Relaxed structures: P-4m2 Ga2AsP(001) [zincblende (100)] on Pnma SrSnO3(010)

2 cells of Ga2AsP(001) on 1 of SrSnO3(010), with [110] along [001]; the film is strained by +3.4% and +3.4% in the plane and −2.9% along its normal. The learned potential PET-MAD placed the film on the substrate, for up to three pairs of terminations. DFT then relaxed up to 6 Å on each side of the interface, with the rest of the substrate held and the rest of the film rigid, and the same atoms of each slab alone.

The interface (8 As, 16 Ga, 30 O, 8 P, 10 Sn and 10 Sr atoms), relaxed in r2SCAN+rVV10:
82
Lattice="5.7181 0 0 0 5.7189 0 0 0 53.76" pbc="T T F"
O 0.296 0.087 6.892
O 2.564 2.946 6.893
Sr 0.093 2.667 7.067
Sr 2.773 5.524 7.068
O 4.036 1.17 8.692
O 4.541 4.031 8.688
Sn 2.87 2.846 8.906
Sn 5.71 5.705 8.905
O 1.186 1.665 9.185
O 1.673 4.523 9.183
O 3.232 2.777 10.935
O 5.347 5.635 10.934
Sr 2.837 0.162 10.963
Sr 0.024 3.024 10.962
O 1.242 1.615 12.674
O 1.617 4.475 12.674
Sn 0 0 12.956
Sn 2.859 2.859 12.956
O 4.101 1.244 13.239
O 4.476 4.103 13.239
O 0.38 0.071 14.977
Sr 5.689 2.712 14.977
O 2.479 2.93 14.977
Sr 2.888 5.571 14.977
O 4.101 1.244 16.715
O 4.476 4.103 16.715
Sn 0 0 16.997
Sn 2.859 2.859 16.997
O 1.242 1.615 17.279
O 1.617 4.475 17.279
Sr 2.83 0.148 19.017
O 3.24 2.789 19.017
Sr 0.029 3.007 19.017
O 5.338 5.648 19.017
O 1.607 4.47 20.72
O 1.243 1.616 20.81
Sn 5.712 0 21.031
Sn 2.863 2.871 21.029
O 4.105 1.252 21.329
O 4.469 4.108 21.271
O 2.495 3.033 23.045
O 0.374 5.592 23.045
Sr 2.866 5.591 23.04
Sr 5.717 2.808 23.053
O 4.213 1.34 24.566
O 4.37 4.2 24.827
Sn 5.669 0.051 25.027
Sn 2.91 2.772 25.024
O 1.31 1.545 25.119
O 1.541 4.387 25.418
Ga 1.443 4.275 27.241
P 5.578 0.064 27.795
P 2.974 2.716 27.794
Ga 1.418 1.392 29.091
Ga 4.281 4.247 29.121
As 0.006 2.827 30.515
As 2.838 5.676 30.512
Ga 4.281 1.392 31.892
Ga 1.423 4.253 31.91
P 2.852 2.822 33.201
P 5.711 5.682 33.201
Ga 1.422 1.393 34.503
Ga 4.281 4.252 34.503
As 5.711 2.822 35.9
As 2.852 5.682 35.9
Ga 4.281 1.393 37.296
Ga 1.422 4.252 37.296
P 2.852 2.822 38.598
P 5.711 5.682 38.598
Ga 1.422 1.393 39.9
Ga 4.281 4.252 39.9
As 5.711 2.822 41.297
As 2.852 5.682 41.297
Ga 4.281 1.393 42.693
Ga 1.422 4.252 42.693
P 2.853 2.821 43.988
P 5.709 5.684 43.987
Ga 1.418 1.396 45.324
Ga 4.277 4.257 45.322
As 0.181 3.02 46.81
As 2.659 5.498 46.81
Ga 4.282 1.397 46.892

The strained slab of P-4m2 Ga2AsP(001) [zincblende (100)] alone (8 As, 16 Ga and 8 P atoms), relaxed in r2SCAN+rVV10:
32
Lattice="5.7181 0 0 0 5.7189 0 0 0 33.6" pbc="T T F"
Ga 1.424 4.254 7.112
P 5.595 0.085 7.244
P 2.974 2.706 7.244
Ga 1.426 1.395 8.638
Ga 4.284 4.255 8.637
As 5.705 2.815 10.055
As 2.864 5.693 10.056
Ga 1.425 4.255 11.438
Ga 4.284 1.395 11.455
P 2.854 2.824 12.744
P 5.713 5.684 12.744
Ga 1.425 1.395 14.046
Ga 4.284 4.254 14.046
As 5.713 2.824 15.443
As 2.854 5.684 15.443
Ga 4.284 1.395 16.839
Ga 1.425 4.254 16.839
P 2.854 2.824 18.141
P 5.713 5.684 18.141
Ga 1.425 1.395 19.443
Ga 4.284 4.254 19.443
As 5.713 2.824 20.84
As 2.854 5.684 20.84
Ga 4.284 1.395 22.236
Ga 1.425 4.254 22.236
P 2.855 2.823 23.531
P 5.712 5.686 23.53
Ga 1.421 1.398 24.867
Ga 4.279 4.259 24.865
Ga 4.285 1.399 26.435
As 0.184 3.022 26.354
As 2.661 5.5 26.353

The interface (8 As, 16 Ga, 30 O, 8 P, 10 Sn and 10 Sr atoms), relaxed in r2SCAN+rVV10:
82
Lattice="5.7181 0 0 0 5.7189 0 0 0 53.76" pbc="T T F"
O 0.296 0.087 6.851
O 2.564 2.946 6.852
Sr 0.093 2.667 7.027
Sr 2.773 5.524 7.027
O 4.541 4.031 8.648
O 4.036 1.17 8.651
Sn 2.87 2.846 8.865
Sn 5.71 5.705 8.864
O 1.186 1.665 9.144
O 1.673 4.523 9.143
Sr 2.837 0.162 10.922
O 3.232 2.777 10.894
Sr 0.024 3.024 10.922
O 5.347 5.635 10.894
O 1.242 1.615 12.633
O 1.617 4.475 12.633
Sn 0 0 12.916
Sn 2.859 2.859 12.916
O 4.101 1.244 13.198
O 4.476 4.103 13.198
O 0.38 0.071 14.936
Sr 5.689 2.712 14.936
O 2.479 2.93 14.936
Sr 2.888 5.571 14.936
O 4.101 1.244 16.674
O 4.476 4.103 16.674
Sn 0 0 16.956
Sn 2.859 2.859 16.956
O 1.242 1.615 17.238
O 1.617 4.475 17.238
Sr 2.83 0.148 18.976
O 3.24 2.789 18.976
Sr 0.029 3.007 18.976
O 5.338 5.648 18.976
O 1.605 4.469 20.672
O 1.243 1.614 20.767
Sn 2.861 2.871 20.989
Sn 5.712 5.717 20.991
O 4.466 4.109 21.23
O 4.106 1.254 21.289
Sr 5.71 2.801 23.013
O 2.487 3.039 23.005
O 0.376 5.59 23.005
Sr 2.867 5.594 23.003
O 4.208 1.34 24.528
O 4.368 4.2 24.775
Sn 5.671 0.047 24.987
Sn 2.901 2.778 24.984
O 1.3 1.554 25.068
O 1.541 4.393 25.418
Ga 1.441 4.279 27.253
As 5.509 0.126 27.838
As 3.029 2.65 27.836
Ga 1.41 1.39 29.238
Ga 4.275 4.243 29.265
P 0.003 2.829 30.568
P 2.827 5.667 30.563
Ga 4.272 1.388 31.849
Ga 1.415 4.25 31.871
As 2.844 2.818 33.251
As 5.703 5.678 33.251
Ga 1.414 1.389 34.648
Ga 4.273 4.248 34.648
P 5.703 2.818 35.949
P 2.844 5.678 35.949
Ga 4.273 1.389 37.252
Ga 1.414 4.248 37.252
As 2.844 2.818 38.648
As 5.703 5.678 38.648
Ga 1.414 1.389 40.045
Ga 4.273 4.248 40.045
P 5.703 2.818 41.346
P 2.844 5.678 41.346
Ga 4.273 1.389 42.648
Ga 1.414 4.248 42.648
As 2.835 2.821 44.03
As 5.706 5.673 44.031
Ga 4.271 4.248 45.448
Ga 1.415 1.387 45.451
P 0.107 2.942 46.834
P 2.725 5.558 46.842
Ga 4.278 1.387 46.927

The strained slab of P-4m2 Ga2AsP(001) [zincblende (100)] alone (8 As, 16 Ga and 8 P atoms), relaxed in r2SCAN+rVV10:
32
Lattice="5.7181 0 0 0 5.7189 0 0 0 33.6" pbc="T T F"
Ga 1.411 4.245 7.113
As 5.513 0.145 7.242
As 3.03 2.628 7.242
Ga 1.414 1.385 8.745
Ga 4.273 4.246 8.745
P 5.702 2.816 10.067
P 2.845 5.676 10.068
Ga 4.272 1.388 11.364
Ga 1.413 4.247 11.364
As 2.843 2.818 12.755
As 5.702 5.677 12.755
Ga 1.413 1.388 14.152
Ga 4.272 4.247 14.152
P 5.702 2.818 15.454
P 2.843 5.677 15.454
Ga 4.272 1.388 16.756
Ga 1.413 4.247 16.756
As 2.843 2.818 18.152
As 5.702 5.677 18.152
Ga 1.413 1.388 19.549
Ga 4.272 4.247 19.549
P 5.702 2.818 20.851
P 2.843 5.677 20.851
Ga 4.272 1.388 22.153
Ga 1.413 4.247 22.153
As 2.834 2.821 23.534
As 5.705 5.672 23.535
Ga 1.414 1.386 24.956
Ga 4.271 4.247 24.952
P 0.107 2.941 26.338
P 2.725 5.557 26.346
Ga 4.277 1.387 26.431

The interface (8 As, 16 Ga, 30 O, 8 P, 10 Sn and 10 Sr atoms), relaxed in r2SCAN+rVV10:
82
Lattice="5.7181 0 0 0 5.7189 0 0 0 53.76" pbc="T T F"
O 1.213 1.623 6.781
O 1.645 4.479 6.795
Sn 2.814 2.834 7.033
Sn 0.049 5.696 7.036
O 4.166 1.301 7.235
O 4.414 4.16 7.235
O 0.363 0.06 9.032
Sr 5.685 2.729 8.958
O 2.499 2.912 9.03
Sr 2.895 5.586 8.958
O 4.484 4.094 10.749
O 4.093 1.233 10.752
Sn 5.715 0 11.043
Sn 2.863 2.859 11.044
O 1.242 1.615 11.319
O 1.617 4.475 11.319
Sr 2.83 0.148 13.057
O 3.24 2.789 13.057
Sr 0.029 3.007 13.057
O 5.338 5.648 13.057
O 1.242 1.615 14.796
O 1.617 4.475 14.796
Sn 0 0 15.078
Sn 2.859 2.859 15.078
O 4.101 1.244 15.36
O 4.476 4.103 15.36
O 0.38 0.071 17.098
Sr 5.689 2.712 17.098
O 2.479 2.93 17.098
Sr 2.888 5.571 17.098
O 4.101 1.244 18.836
O 4.476 4.103 18.836
Sn 0 0 19.118
Sn 2.859 2.859 19.118
O 1.242 1.615 19.4
O 1.617 4.475 19.4
Sr 2.829 0.151 21.128
O 3.248 2.789 21.123
Sr 0.021 3.023 21.109
O 5.344 5.628 21.15
O 1.198 1.678 22.842
O 1.65 4.481 22.902
Sn 2.843 2.841 23.135
Sn 5.708 5.715 23.172
O 4.013 1.195 23.4
O 4.467 4.059 23.448
O 0.375 0.19 25.101
Sr 5.616 2.617 25.104
Sr 2.778 5.524 25.088
O 2.603 2.882 25.286
Ga 2.455 2.566 27.154
P 3.874 0.932 27.841
P 0.8 3.951 27.869
Ga 5.239 2.429 29.229
Ga 2.336 5.321 29.2
As 0.907 0.984 30.63
As 3.767 3.862 30.591
Ga 2.343 2.432 31.993
Ga 5.189 5.274 32.002
P 3.768 0.995 33.298
P 0.909 3.854 33.298
Ga 5.197 2.425 34.6
Ga 2.338 5.284 34.6
As 0.909 0.995 35.997
As 3.768 3.854 35.997
Ga 2.338 2.425 37.394
Ga 5.197 5.284 37.394
P 3.768 0.995 38.696
P 0.909 3.854 38.696
Ga 5.197 2.425 39.998
Ga 2.338 5.284 39.998
As 0.909 0.995 41.394
As 3.768 3.854 41.394
Ga 2.338 2.425 42.791
Ga 5.197 5.284 42.791
P 3.769 0.994 44.085
P 0.907 3.857 44.084
Ga 5.193 2.43 45.419
Ga 2.335 5.287 45.421
As 1.097 1.192 46.908
As 3.575 3.67 46.907
Ga 5.198 5.288 46.989
